Relaxed point defects in ThPd2O4 (I41/a)

Each is one defect in a periodic cell, named by the atoms that it adds and removes. Nearby atoms may have rearranged, and its site needn't be the most stable one. Unless it was free, the lattice is the bulk crystal's, which may come from another functional.

One interstitial He atom (HeO40Pd20Th10), relaxed in r2SCAN with the lattice free:
71
Lattice="0.015 0.0207 10.1272 -8.9525 2.9837 5.0564 -2.9814 -8.9162 5.0409" pbc="T T T"
O -2.019 0.348 1.793
Pd -1.469 -1.482 2.528
O -5.04 0.382 3.311
Th -2.985 -4.446 3.787
O -1.811 -0.541 4.329
O -4.122 -2.402 4.364
Pd -5.963 -2.966 5.047
Pd -5.966 0.009 5.077
O -4.141 -5.399 5.766
O -1.825 -3.501 5.791
O -4.132 0.56 5.808
O -7.789 2.423 5.79
Th -2.979 -7.437 6.296
Th -2.972 -1.47 6.342
O -6.899 -6.274 6.835
O -5.042 -2.615 6.856
O -6.916 -0.348 6.865
O -0.918 -0.338 6.851
Pd -7.457 -4.451 7.565
Pd -4.464 -4.458 7.564
Pd -1.491 -4.444 7.582
Pd -7.451 1.494 7.589
Pd -4.472 1.498 7.6
O -3.909 -6.282 8.302
O -8.024 -2.622 8.292
O -2.032 -2.622 8.328
O -9.878 -0.328 8.314
O -3.944 -0.335 8.348
Th -5.956 -7.423 8.825
Th -6 -1.473 8.799
O -4.772 -3.55 9.344
O -10.837 -3.534 9.342
O -7.112 -5.38 9.37
O -7.106 0.55 9.386
Pd -8.946 -5.932 10.097
Pd -2.977 -5.937 10.102
Pd -9.023 -2.968 10.082
Pd -2.953 -2.973 10.127
Pd -8.944 0.014 10.113
Pd -2.939 0.039 10.123
O -4.813 -6.495 10.828
O -7.263 -2.464 10.834
O -1.127 -2.403 10.855
He -5.276 -2.274 10.897
O -4.721 -0.358 10.941
Th -5.951 -4.489 11.378
Th -5.969 1.535 11.392
O -7.992 -5.589 11.892
O -2.042 -5.592 11.9
O -9.92 -3.291 11.895
O -8.009 0.344 11.912
O -3.839 -3.287 11.975
Pd -4.46 -7.433 12.626
Pd -7.468 -1.49 12.634
Pd -4.382 -1.389 12.728
O -10.971 -5.593 13.358
O -5.014 -5.601 13.359
O -6.863 -3.304 13.36
Th -8.937 -4.427 13.883
Th -8.929 1.497 13.912
O -4.096 -8.369 14.411
O -7.789 -6.46 14.427
O -10.1 -2.402 14.432
O -7.767 -0.535 14.445
Pd -11.914 -5.924 15.153
Pd -5.953 -5.923 15.159
O -10.087 -5.346 15.878
O -7.782 -3.5 15.888
Th -8.953 -1.472 16.433
Pd -10.442 -4.431 17.682
O -9.88 -6.252 18.429
